Relaxed structures from a DFT study of Pb on Sn's site in free-standing monolayer 1T-SnS2

They can include metastable forms and reference structures, such as a clean host or a free molecule. Learned potentials proposed many of the starting structures, and made any amorphous part.

A slab (PbS72Sn35, charge +2), relaxed in r2SCAN+rVV10:
108
Lattice="21.931 0 0 -10.9655 18.9928 0 0 0 19" pbc="T T F"
S 10.992 16.63 7.639
S 20.04 1.182 7.775
S 12.842 13.518 7.842
S 7.258 16.863 7.81
S 16.408 1.091 7.928
S 18.199 4.312 7.933
S 9.13 13.634 7.89
S 12.766 1.066 8.043
S 2.013 1.238 8.037
S 14.6 4.237 8.034
S 7.302 10.514 8.015
S 10.969 10.488 7.994
S 1.787 13.709 8.045
S 5.45 13.684 7.955
S 3.601 16.885 7.969
S 9.127 1.057 8.116
S 7.346 4.243 8.097
S 10.972 4.223 8.078
S -1.803 7.366 8.137
S 5.478 7.377 8.101
S 9.148 7.374 8.065
S 12.802 7.372 8.061
S 16.455 7.398 8.082
S -0.014 10.538 8.109
S 3.631 10.523 8.064
S 14.652 10.512 8.059
S -3.657 10.555 8.118
S -1.86 13.734 8.112
S -5.496 13.764 8.112
S -0.055 16.89 8.084
S 5.505 1.075 8.16
S 0.082 4.147 8.22
S 3.661 4.239 8.18
S 1.82 7.351 8.159
S -3.723 16.913 8.166
S -7.424 17.053 8.223
Pb 10.969 18.847 8.9
Sn 12.787 15.552 9.155
Sn 9.07 15.775 9.245
Sn 19.951 3.267 9.285
Sn 7.263 18.967 9.284
Sn 16.414 3.168 9.45
Sn 7.281 12.639 9.421
Sn 10.94 12.594 9.391
Sn 5.446 15.811 9.371
Sn 3.633 18.982 9.449
Sn 12.8 3.164 9.531
Sn 10.979 6.332 9.548
Sn 14.619 6.331 9.537
Sn 5.482 9.504 9.528
Sn 9.138 9.488 9.503
Sn 12.798 9.473 9.514
Sn 14.655 12.596 9.512
Sn 3.635 12.658 9.485
Sn 1.804 15.823 9.499
Sn 7.335 0.028 9.633
Sn 10.967 0.002 9.553
Sn 5.588 3.243 9.593
Sn 9.183 3.177 9.574
Sn -3.671 6.369 9.555
Sn 3.688 6.366 9.628
Sn 7.342 6.367 9.565
Sn -5.476 9.486 9.571
Sn -1.825 9.509 9.59
Sn 1.824 9.505 9.578
Sn -3.655 12.67 9.583
Sn -0.01 12.667 9.557
Sn -5.501 15.843 9.645
Sn -1.844 15.832 9.592
Sn 3.72 0.185 9.705
Sn 1.947 3.206 9.749
Sn 0.009 6.346 9.656
S 9.163 17.938 10.624
S 10.99 14.882 10.742
S 18.375 2.064 10.813
S 7.334 14.802 10.816
S 5.527 17.93 10.834
S 14.676 2.081 10.949
S 5.493 11.64 10.949
S 12.758 11.64 10.926
S 9.146 11.663 10.914
S -7.447 14.788 10.92
S 3.681 14.788 10.919
S 11.014 2.108 11.026
S -1.842 5.167 10.991
S 16.468 5.233 10.973
S 9.168 5.296 11.029
S 12.817 5.269 11.007
S 14.616 8.439 11.014
S 7.333 8.492 11.005
S 10.972 8.464 10.989
S -5.499 11.611 11.036
S -1.832 11.62 11.047
S 1.837 11.629 11.009
S 0.008 14.779 11.018
S 1.855 17.931 10.97
S 7.381 2.143 11.07
S 1.837 5.304 11.146
S 5.546 5.339 11.069
S -3.653 8.431 11.052
S -0.007 8.458 11.079
S 3.669 8.479 11.05
S -3.682 14.775 11.075
S -1.823 17.938 11.064
S -5.545 17.956 11.122
S 3.876 2.25 11.156
S -9.52 18.866 11.18
S 0.551 1.739 11.361

A slab (PbS72Sn35, charge +2), relaxed in r2SCAN+rVV10:
108
Lattice="21.931 0 0 -10.9655 18.9928 0 0 0 19" pbc="T T F"
S 10.985 16.615 7.648
S 20.035 1.175 7.778
S 7.255 16.85 7.837
S 16.41 1.079 7.937
S 18.2 4.306 7.932
S 12.837 13.508 7.855
S 9.126 13.628 7.922
S 12.77 1.056 8.044
S 2.014 1.233 8.02
S 14.601 4.232 8.03
S 7.3 10.514 8.047
S 10.965 10.486 8.013
S 5.451 13.677 7.995
S 3.604 16.873 7.994
S 5.509 1.07 8.144
S 9.131 1.051 8.108
S 7.348 4.244 8.091
S 10.973 4.221 8.072
S -1.801 7.366 8.144
S 5.479 7.381 8.116
S 9.146 7.375 8.075
S 12.801 7.37 8.062
S 16.457 7.396 8.084
S -0.009 10.536 8.134
S 3.633 10.522 8.098
S 14.652 10.508 8.068
S -3.653 10.551 8.131
S -1.854 13.725 8.13
S 1.792 13.701 8.078
S -5.494 13.754 8.118
S -0.049 16.879 8.095
S 0.079 4.146 8.214
S 3.663 4.243 8.171
S 1.822 7.354 8.172
S -3.718 16.902 8.163
S -7.425 17.042 8.215
Pb 10.97 18.841 8.887
Sn 12.787 15.546 9.161
Sn 19.951 3.262 9.285
Sn 9.07 15.771 9.274
Sn 7.262 18.961 9.302
Sn 16.414 3.163 9.449
Sn 10.94 12.588 9.416
Sn 5.446 15.806 9.406
Sn 12.799 3.159 9.524
Sn 10.979 6.326 9.548
Sn 14.619 6.325 9.533
Sn 9.138 9.483 9.525
Sn 12.798 9.467 9.523
Sn 7.281 12.634 9.461
Sn 14.656 12.591 9.521
Sn 3.636 12.653 9.526
Sn 1.805 15.818 9.525
Sn 3.633 18.976 9.461
Sn 7.336 0.022 9.621
Sn 5.588 3.238 9.58
Sn 9.184 3.171 9.565
Sn -3.67 6.363 9.556
Sn 3.688 6.361 9.634
Sn 7.343 6.362 9.572
Sn -5.475 9.481 9.578
Sn -1.824 9.503 9.607
Sn 1.824 9.499 9.606
Sn 5.482 9.499 9.559
Sn -3.654 12.665 9.596
Sn -0.009 12.662 9.587
Sn -5.499 15.838 9.642
Sn -1.843 15.827 9.602
Sn 0.001 18.99 9.553
Sn 3.722 0.181 9.686
Sn 1.948 3.2 9.732
Sn 0.01 6.34 9.658
S 9.169 17.94 10.635
S 18.376 2.063 10.818
S 10.997 14.881 10.76
S 14.674 2.081 10.95
S 12.764 11.632 10.941
S 9.151 11.654 10.944
S -7.444 14.786 10.923
S 7.337 14.8 10.851
S 5.525 17.932 10.857
S 11.013 2.105 11.02
S -1.842 5.161 10.991
S 16.468 5.227 10.971
S 9.17 5.285 11.028
S 12.818 5.262 11.003
S 14.617 8.43 11.017
S 7.337 8.479 11.027
S 10.976 8.453 11
S -5.499 11.605 11.045
S 1.834 11.621 11.043
S 5.494 11.632 10.988
S 0.003 14.778 11.04
S 3.679 14.787 10.954
S 1.851 17.933 10.982
S 7.38 2.138 11.058
S 3.876 2.243 11.139
S 1.836 5.29 11.143
S 5.547 5.326 11.069
S -3.655 8.421 11.06
S -0.009 8.445 11.095
S 3.668 8.465 11.073
S -1.836 11.613 11.068
S -3.685 14.775 11.082
S -1.827 17.939 11.063
S -5.547 17.955 11.109
S -9.52 18.862 11.164
S 0.558 1.733 11.352

A slab (PbS72Sn35), relaxed in r2SCAN+rVV10:
108
Lattice="21.931 0 0 -10.9655 18.9928 0 0 0 19" pbc="T T F"
S 1.895 1.096 7.99
S 5.502 1.063 8.027
S 9.148 1.065 8.043
S 20.024 1.095 8.017
S -0.007 4.223 8.024
S 3.671 4.234 8.029
S -1.836 7.381 8.022
S 1.832 7.386 8.016
S 5.495 7.388 8.039
S -3.663 10.545 8.013
S 0 10.549 8.001
S 7.317 10.545 8.047
S 14.614 10.54 8.043
S 3.663 10.551 8.018
S -5.488 13.711 8.011
S -1.828 13.719 7.997
S 1.834 13.722 8.008
S 5.489 13.717 8.033
S 9.135 13.701 8.05
S 12.792 13.696 8.038
S 10.958 16.796 8.006
S -7.312 16.879 8.016
S -3.651 16.888 8.01
S 0.006 16.892 8.02
S 3.658 16.891 8.038
S 7.307 16.884 8.047
S 12.793 1.065 8.059
S 16.433 1.062 8.063
S 7.321 4.225 8.053
S 10.97 4.225 8.073
S 14.614 4.223 8.075
S 18.258 4.228 8.052
S 9.146 7.384 8.067
S 12.79 7.382 8.073
S 16.436 7.382 8.05
S 10.966 10.543 8.062
Sn 3.675 0.001 9.482
Sn 7.319 0 9.492
Sn 10.966 0 9.508
Sn 14.612 0.001 9.523
Sn 18.256 0.001 9.523
Sn -1.838 3.181 9.508
Sn 1.837 3.183 9.484
Sn 5.487 3.168 9.505
Sn 9.139 3.166 9.527
Sn 12.791 3.167 9.542
Sn 16.443 3.169 9.536
Sn -3.66 6.338 9.509
Sn 0.001 6.335 9.483
Sn 3.66 6.339 9.493
Sn 7.312 6.332 9.522
Sn 10.966 6.331 9.544
Sn 14.619 6.332 9.539
Sn -5.482 9.496 9.502
Sn -1.827 9.498 9.473
Sn 1.827 9.499 9.473
Sn 5.483 9.497 9.501
Sn 9.138 9.494 9.53
Sn 12.794 9.495 9.531
Sn -7.305 12.654 9.496
Sn -3.653 12.661 9.466
Sn 0 12.662 9.461
Sn 3.654 12.661 9.482
Sn 7.307 12.653 9.51
Sn 10.965 12.656 9.522
Sn -5.479 15.826 9.471
Sn -1.826 15.827 9.469
Sn 1.826 15.827 9.485
Sn 5.478 15.825 9.504
Sn 9.125 15.809 9.514
Sn 12.802 15.807 9.495
Pb -10.964 18.989 9.492
S 0.001 8.449 10.941
S -1.824 11.611 10.931
S 1.82 11.608 10.937
S -3.651 14.769 10.933
S -0.005 14.766 10.937
S -5.471 17.931 10.947
S 3.656 2.11 10.958
S 7.307 2.103 10.974
S 10.96 2.101 10.993
S 14.618 2.106 11.002
S 18.277 2.115 10.991
S 0.008 2.188 10.987
S -1.825 5.294 10.966
S 1.832 5.289 10.953
S 5.477 5.278 10.973
S 9.132 5.274 10.999
S 12.793 5.277 11.01
S 16.454 5.283 10.996
S 3.648 8.449 10.955
S 7.302 8.444 10.985
S 10.965 8.445 11.002
S 14.629 8.449 10.991
S -3.647 8.453 10.961
S -5.47 11.61 10.954
S 5.47 11.605 10.964
S 9.134 11.607 10.988
S 12.802 11.611 10.983
S -7.294 14.765 10.953
S 3.647 14.766 10.957
S 7.297 14.758 10.977
S 10.971 14.77 10.978
S -9.064 17.899 10.984
S -1.828 17.926 10.956
S 1.819 17.926 10.972
S 5.467 17.929 10.983
S 9.076 17.899 11.005

A slab (PbS72Sn35, charge +1, net moment 1 μB), relaxed in r2SCAN+rVV10:
108
Lattice="21.931 0 0 -10.9655 18.9928 0 0 0 19" pbc="T T F"
S 19.834 1.217 7.707
S 10.972 16.558 7.719
S 7.228 16.831 7.891
S 16.353 1.077 8.004
S 2.203 1.27 8.027
S 18.13 4.363 7.953
S 12.843 13.517 7.976
S 9.112 13.621 8.023
S 12.756 1.059 8.131
S 14.577 4.246 8.108
S 7.298 10.52 8.146
S 10.964 10.505 8.127
S 5.436 13.668 8.082
S 3.589 16.862 8.075
S 5.553 1.062 8.233
S 9.146 1.052 8.196
S 0.083 4.099 8.243
S 10.972 4.23 8.162
S 3.7 4.279 8.226
S 7.363 4.252 8.172
S -1.808 7.373 8.194
S 1.822 7.351 8.232
S 5.488 7.399 8.197
S 9.149 7.392 8.169
S 12.793 7.391 8.161
S 16.434 7.424 8.166
S -0.012 10.535 8.213
S 3.629 10.519 8.184
S 14.643 10.525 8.178
S -3.66 10.553 8.221
S -5.489 13.743 8.212
S -1.853 13.717 8.219
S 1.786 13.693 8.167
S -3.696 16.895 8.244
S -0.047 16.874 8.183
S -7.379 17.015 8.264
Pb 10.942 18.974 8.904
Sn 19.896 3.242 9.213
Sn 12.755 15.605 9.234
Sn 9.09 15.808 9.339
Sn 7.27 18.962 9.327
Sn 16.398 3.161 9.508
Sn 10.936 12.62 9.533
Sn 5.454 15.811 9.481
Sn 3.63 18.977 9.538
Sn 10.968 -0.002 9.64
Sn 5.597 3.233 9.65
Sn 12.796 3.163 9.611
Sn 10.977 6.337 9.641
Sn 14.613 6.335 9.62
Sn 18.251 6.364 9.608
Sn 5.482 9.501 9.647
Sn 9.137 9.5 9.628
Sn 12.793 9.487 9.633
Sn 7.284 12.649 9.555
Sn 14.638 12.622 9.63
Sn 3.635 12.651 9.613
Sn 1.807 15.816 9.61
Sn 7.342 0.023 9.709
Sn 1.988 3.145 9.749
Sn 9.186 3.175 9.652
Sn 0.005 6.304 9.69
Sn 3.69 6.349 9.702
Sn 7.342 6.369 9.656
Sn -1.826 9.492 9.679
Sn 1.818 9.485 9.68
Sn 16.445 9.493 9.674
Sn -3.659 12.667 9.688
Sn -0.012 12.656 9.674
Sn -5.506 15.846 9.711
Sn -1.844 15.826 9.686
Sn 3.715 0.155 9.761
S 9.124 17.935 10.703
S 18.373 2.085 10.838
S 7.333 14.808 10.923
S 10.99 14.874 10.858
S 5.523 17.945 10.913
S 14.667 2.093 11.029
S -1.855 5.127 10.986
S 16.461 5.229 11.036
S -7.452 14.821 11.008
S 3.677 14.787 11.036
S 7.396 2.149 11.144
S 11.015 2.111 11.109
S 5.556 5.333 11.143
S 9.171 5.293 11.114
S 12.814 5.269 11.091
S -3.656 8.413 11.131
S 3.658 8.45 11.147
S 14.614 8.432 11.116
S 7.334 8.481 11.119
S 10.972 8.457 11.101
S -5.503 11.614 11.143
S -1.835 11.6 11.15
S 1.829 11.607 11.124
S 5.486 11.628 11.077
S 12.76 11.637 11.056
S 9.143 11.655 11.05
S 0.003 14.774 11.125
S -1.817 17.939 11.149
S 1.849 17.934 11.067
S 3.903 2.26 11.203
S 1.821 5.243 11.17
S -0.013 8.412 11.151
S -3.685 14.776 11.163
S -5.517 17.954 11.184
S 0.596 1.567 11.288
S -9.325 18.745 11.293

A slab (PbS72Sn35, charge +1, net moment 1 μB), relaxed in r2SCAN+rVV10:
108
Lattice="21.931 0 0 -10.9655 18.9928 0 0 0 19" pbc="T T F"
S 9.155 1.049 8.012
S 12.801 1.047 8.04
S 1.878 1.087 7.977
S 5.503 1.056 7.995
S 20.014 1.091 8.018
S -0.014 4.224 8.018
S 3.664 4.237 7.998
S 7.317 4.224 7.998
S 10.974 4.217 8.011
S 14.626 4.217 8.036
S 18.26 4.227 8.04
S -1.833 7.392 8.035
S 1.826 7.399 8.025
S 5.484 7.403 8.012
S 9.139 7.394 8.009
S 12.799 7.388 8.02
S 16.448 7.388 8.032
S 14.624 10.547 8.029
S -3.653 10.552 8.041
S 3.65 10.563 8.048
S 7.306 10.562 8.037
S 10.966 10.556 8.031
S -5.481 13.708 8.031
S -1.821 13.713 8.048
S 12.792 13.698 8.032
S 10.95 16.794 8.013
S -7.313 16.871 8.011
S -3.644 16.876 8.021
S 0.009 16.874 8.048
S 16.439 1.054 8.062
S 0 10.559 8.05
S 1.826 13.716 8.064
S 5.478 13.719 8.067
S 9.13 13.71 8.056
S 3.655 16.879 8.069
S 7.303 16.881 8.073
Pb 0 0 9.499
Sn 3.681 0.005 9.453
Sn 7.322 0.005 9.472
Sn 10.966 0 9.503
Sn -1.839 3.187 9.508
Sn 1.845 3.186 9.458
Sn 5.491 3.17 9.464
Sn 9.138 3.167 9.469
Sn 12.79 3.164 9.494
Sn 16.442 3.168 9.528
Sn -3.66 6.342 9.505
Sn 0.002 6.338 9.483
Sn 3.665 6.339 9.475
Sn 7.311 6.331 9.467
Sn 10.964 6.33 9.469
Sn 14.62 6.334 9.498
Sn -5.483 9.496 9.503
Sn -1.828 9.498 9.509
Sn 1.83 9.499 9.514
Sn 5.483 9.496 9.501
Sn 9.136 9.494 9.489
Sn 12.794 9.494 9.496
Sn -7.305 12.651 9.5
Sn -3.654 12.659 9.506
Sn 0.001 12.662 9.535
Sn 3.654 12.662 9.536
Sn 7.301 12.654 9.528
Sn 10.964 12.655 9.52
Sn -9.126 15.805 9.494
Sn -5.476 15.825 9.476
Sn -1.824 15.828 9.51
Sn 1.827 15.826 9.535
Sn 5.475 15.822 9.539
Sn 9.121 15.807 9.542
Sn 3.644 18.988 9.532
Sn 7.284 18.988 9.549
S 3.662 2.112 10.929
S 7.31 2.114 10.935
S 1.835 5.282 10.945
S 5.488 5.274 10.936
S 9.139 5.277 10.939
S -5.474 17.939 10.942
S 10.957 2.118 10.957
S 14.61 2.117 10.983
S 18.279 2.121 10.991
S 0.017 2.198 10.987
S -1.825 5.294 10.971
S 12.787 5.28 10.956
S 16.446 5.285 10.974
S -3.657 8.446 10.976
S 0 8.436 10.972
S 3.66 8.431 10.966
S 7.315 8.43 10.955
S 10.965 8.434 10.953
S 14.619 8.441 10.964
S -5.482 11.605 10.973
S -1.833 11.605 10.984
S 1.827 11.599 10.994
S 5.482 11.59 10.991
S 9.139 11.594 10.978
S 12.799 11.602 10.969
S -7.295 14.766 10.964
S -3.661 14.776 10.968
S -0.008 14.776 10.993
S 3.65 14.769 11.005
S 7.302 14.756 11.004
S 10.979 14.769 10.983
S -9.049 17.902 10.983
S -1.836 17.945 10.965
S 1.811 17.943 10.993
S 5.464 17.937 11.008
S 9.088 17.906 11.023

A slab (PbS72Sn35, charge +2), relaxed in HSE06:
108
Lattice="21.9573 0 0 -10.9787 19.0156 0 0 0 19" pbc="T T F"
S 11.001 16.668 7.646
S 20.067 1.177 7.781
S 12.849 13.524 7.822
S 7.265 16.877 7.827
S 16.435 1.083 7.924
S 18.208 4.322 7.91
S 9.138 13.657 7.899
S 12.788 1.057 8.016
S 2.003 1.233 8.025
S 10.982 4.225 8.036
S 14.617 4.239 8.004
S 9.149 7.385 8.037
S 12.814 7.381 8.03
S 7.302 10.532 8.016
S 10.975 10.501 7.979
S 14.668 10.522 8.042
S 5.454 13.699 7.975
S 3.61 16.895 7.975
S 9.138 1.049 8.075
S 5.504 1.07 8.128
S 7.344 4.246 8.061
S -1.806 7.376 8.14
S 5.474 7.39 8.092
S 16.473 7.408 8.066
S -0.013 10.548 8.125
S 3.629 10.536 8.08
S -3.658 10.564 8.117
S -1.858 13.739 8.113
S 1.791 13.717 8.061
S -5.501 13.77 8.098
S -3.729 16.919 8.142
S -0.05 16.896 8.07
S 0.074 4.142 8.231
S 3.651 4.242 8.171
S 1.813 7.36 8.168
S -7.443 17.065 8.212
Pb 10.984 18.876 8.876
Sn 12.804 15.555 9.122
Sn 9.08 15.796 9.245
Sn 19.953 3.284 9.252
Sn 7.273 18.987 9.279
Sn 16.425 3.171 9.416
Sn 10.95 12.602 9.371
Sn 7.288 12.652 9.418
Sn 5.452 15.827 9.375
Sn 3.637 19.001 9.424
Sn 5.591 3.24 9.548
Sn 9.19 3.175 9.512
Sn 12.809 3.164 9.476
Sn 10.986 6.335 9.494
Sn 14.63 6.336 9.493
Sn -3.683 6.381 9.532
Sn 7.345 6.37 9.523
Sn 5.485 9.512 9.517
Sn 9.144 9.495 9.473
Sn 12.808 9.48 9.476
Sn 16.47 9.495 9.544
Sn 14.674 12.605 9.482
Sn 3.638 12.67 9.492
Sn 1.806 15.838 9.488
Sn -0.001 19.013 9.505
Sn 7.342 0.022 9.578
Sn 0.003 6.35 9.647
Sn 3.688 6.368 9.608
Sn -1.83 9.517 9.584
Sn 1.823 9.512 9.581
Sn -3.661 12.68 9.564
Sn -0.011 12.679 9.558
Sn -1.847 15.847 9.564
Sn -5.508 15.855 9.611
Sn 3.725 0.184 9.671
Sn 1.951 3.2 9.739
S 9.186 17.965 10.595
S 11.015 14.893 10.705
S 18.394 2.077 10.774
S 7.345 14.816 10.802
S 5.529 17.957 10.811
S 14.682 2.087 10.896
S 16.476 5.238 10.922
S 12.823 5.27 10.939
S 10.983 8.463 10.933
S 5.502 11.646 10.932
S 12.774 11.646 10.88
S 9.159 11.665 10.881
S -7.451 14.79 10.871
S 3.681 14.806 10.904
S 1.849 17.957 10.926
S 7.393 2.14 10.999
S 11.021 2.109 10.954
S -1.864 5.18 10.953
S 5.555 5.335 11.016
S 9.177 5.292 10.959
S -3.67 8.44 11.019
S 14.624 8.442 10.961
S 3.674 8.478 11.025
S 7.344 8.489 10.962
S -5.51 11.618 10.996
S -1.841 11.632 11.025
S 1.836 11.639 10.998
S -3.69 14.793 11.032
S 0.001 14.8 10.99
S -1.829 17.963 11.003
S 3.893 2.243 11.111
S 1.837 5.302 11.116
S -0.013 8.461 11.061
S -5.548 17.975 11.062
S -9.52 18.885 11.127
S 0.596 1.732 11.354

A slab (PbS72Sn35), relaxed in HSE06:
108
Lattice="21.9573 0 0 -10.9787 19.0156 0 0 0 19" pbc="T T F"
S 1.898 1.094 8.027
S 12.802 1.058 8.045
S 16.453 1.059 8.045
S 20.063 1.094 8.021
S 0.001 4.232 8.046
S 10.977 4.227 8.049
S 14.635 4.228 8.047
S 18.288 4.238 8.047
S -1.831 7.4 8.047
S 1.832 7.399 8.049
S 16.464 7.4 8.049
S 0 10.566 8.049
S 3.659 10.563 8.048
S 1.827 13.731 8.046
S 5.487 13.728 8.044
S 10.98 16.825 8.026
S -0.002 16.902 8.047
S 3.654 16.901 8.042
S 7.315 16.899 8.042
S 5.504 1.059 8.057
S 9.151 1.058 8.051
S 3.67 4.237 8.055
S 7.32 4.226 8.056
S 5.492 7.397 8.052
S 9.148 7.395 8.052
S 12.807 7.396 8.051
S -3.66 10.565 8.051
S 7.318 10.559 8.05
S 10.979 10.562 8.055
S 14.639 10.561 8.053
S -5.487 13.73 8.053
S -1.83 13.733 8.051
S 9.145 13.718 8.052
S 12.814 13.719 8.057
S -7.313 16.899 8.053
S -3.656 16.902 8.052
Pb 0 -0.001 9.496
Sn 3.681 -0.001 9.507
Sn 7.328 0 9.505
Sn 10.978 0 9.498
Sn 14.629 0 9.493
Sn 18.277 0 9.495
Sn -1.84 3.187 9.497
Sn 1.839 3.187 9.503
Sn 5.494 3.172 9.511
Sn 9.151 3.17 9.504
Sn 12.807 3.17 9.498
Sn 16.463 3.172 9.499
Sn -3.664 6.346 9.498
Sn 0 6.344 9.496
Sn 3.664 6.346 9.504
Sn 7.321 6.339 9.505
Sn 10.979 6.338 9.501
Sn 14.636 6.339 9.5
Sn -5.49 9.508 9.502
Sn -1.83 9.51 9.5
Sn 1.829 9.51 9.499
Sn 5.489 9.508 9.502
Sn 9.149 9.506 9.504
Sn 12.808 9.506 9.505
Sn -7.315 12.669 9.506
Sn -3.658 12.676 9.503
Sn 0 12.677 9.5
Sn 3.658 12.676 9.496
Sn 7.314 12.669 9.499
Sn 10.978 12.671 9.509
Sn -9.138 15.828 9.506
Sn -5.484 15.843 9.502
Sn -1.828 15.845 9.501
Sn 1.828 15.845 9.495
Sn 5.484 15.843 9.49
Sn 9.137 15.828 9.5
S 14.634 2.113 10.947
S 18.291 2.115 10.949
S -1.836 5.296 10.948
S 12.808 5.282 10.95
S 16.465 5.284 10.949
S 0 8.454 10.95
S 1.83 11.622 10.95
S 0.002 14.79 10.95
S 3.657 14.789 10.944
S 7.307 14.779 10.947
S 1.827 17.958 10.946
S 5.473 17.956 10.943
S 3.663 2.116 10.959
S 7.325 2.114 10.957
S 10.98 2.113 10.95
S -0.002 2.187 10.974
S 1.834 5.297 10.952
S 5.492 5.287 10.957
S 9.151 5.283 10.954
S 10.978 8.449 10.954
S 14.638 8.449 10.953
S -3.661 8.454 10.952
S 3.66 8.457 10.953
S 7.319 8.452 10.954
S -5.486 11.616 10.956
S -1.828 11.621 10.952
S 5.486 11.619 10.95
S 9.145 11.616 10.955
S 12.81 11.615 10.957
S -7.309 14.778 10.956
S -3.656 14.788 10.953
S 10.977 14.784 10.957
S -9.086 17.922 10.979
S 9.082 17.923 10.972
S -5.474 17.956 10.956
S -1.823 17.958 10.953

A slab (PbS72Sn35, charge -1, net moment 1 μB), relaxed in r2SCAN+rVV10:
108
Lattice="21.931 0 0 -10.9655 18.9928 0 0 0 19" pbc="T T F"
S 1.985 1.146 7.978
S 5.515 1.061 8.048
S 9.149 1.062 8.045
S 12.781 1.062 8.044
S 16.416 1.061 8.047
S 19.946 1.147 7.978
S 0 4.241 8.02
S 3.676 4.247 8.048
S 18.255 4.247 8.048
S -1.83 7.399 8.026
S 1.83 7.4 8.026
S 5.494 7.393 8.046
S 16.436 7.394 8.046
S 7.31 10.538 8.046
S 14.62 10.538 8.047
S -3.658 10.55 8.029
S 0 10.555 8.023
S 3.658 10.55 8.029
S -5.474 13.709 8.026
S -1.825 13.716 8.023
S 1.825 13.716 8.022
S 5.474 13.708 8.025
S 9.127 13.686 8.048
S 12.805 13.687 8.049
S 10.966 16.701 7.979
S -7.294 16.873 8.021
S -3.644 16.879 8.025
S 0 16.886 8.028
S 3.643 16.879 8.024
S 7.294 16.873 8.019
S 7.317 4.225 8.058
S 10.965 4.224 8.06
S 14.613 4.225 8.057
S 9.14 7.385 8.061
S 12.79 7.385 8.061
S 10.965 10.544 8.059
Pb 0 -0.001 9.496
Sn 3.662 0.001 9.502
Sn 7.318 0 9.505
Sn 10.965 0.001 9.506
Sn 14.613 0.001 9.503
Sn 18.269 0.001 9.501
Sn -1.831 3.171 9.502
Sn 1.83 3.171 9.501
Sn 5.48 3.165 9.522
Sn 9.137 3.166 9.524
Sn 12.793 3.166 9.523
Sn 16.45 3.165 9.52
Sn -3.659 6.338 9.505
Sn 0 6.328 9.487
Sn 3.659 6.338 9.506
Sn 7.31 6.331 9.525
Sn 10.965 6.331 9.529
Sn 14.621 6.331 9.524
Sn -5.483 9.497 9.507
Sn -1.827 9.496 9.49
Sn 1.827 9.496 9.489
Sn 5.483 9.497 9.507
Sn 9.138 9.497 9.525
Sn 12.792 9.497 9.525
Sn -7.307 12.655 9.506
Sn -3.656 12.663 9.489
Sn 0 12.662 9.486
Sn 3.656 12.663 9.488
Sn 7.306 12.655 9.505
Sn 10.965 12.666 9.523
Sn -9.134 15.822 9.502
Sn -5.485 15.83 9.487
Sn -1.828 15.828 9.488
Sn 1.828 15.828 9.488
Sn 5.485 15.829 9.485
Sn 9.134 15.822 9.501
S 3.67 2.119 10.985
S 7.32 2.114 10.985
S 10.965 2.107 10.984
S 14.61 2.114 10.984
S 18.26 2.119 10.984
S 0 2.29 11.021
S -1.839 5.304 10.959
S 1.838 5.304 10.959
S 5.491 5.284 10.986
S 9.14 5.277 10.992
S 12.791 5.277 10.991
S 16.44 5.283 10.985
S 0 8.448 10.954
S 7.307 8.443 10.985
S 10.965 8.439 10.992
S 14.623 8.443 10.985
S -3.655 8.454 10.967
S 3.655 8.454 10.967
S -5.472 11.601 10.967
S -1.826 11.608 10.954
S 1.826 11.609 10.954
S 5.472 11.601 10.966
S 9.135 11.596 10.986
S 12.795 11.596 10.986
S -7.292 14.749 10.96
S 7.291 14.749 10.958
S -3.649 14.77 10.954
S 0 14.771 10.953
S 3.65 14.77 10.953
S 10.965 14.756 10.985
S -8.984 17.849 11.022
S 8.983 17.849 11.021
S -5.453 17.933 10.959
S -1.817 17.932 10.966
S 1.817 17.932 10.965
S 5.452 17.933 10.958
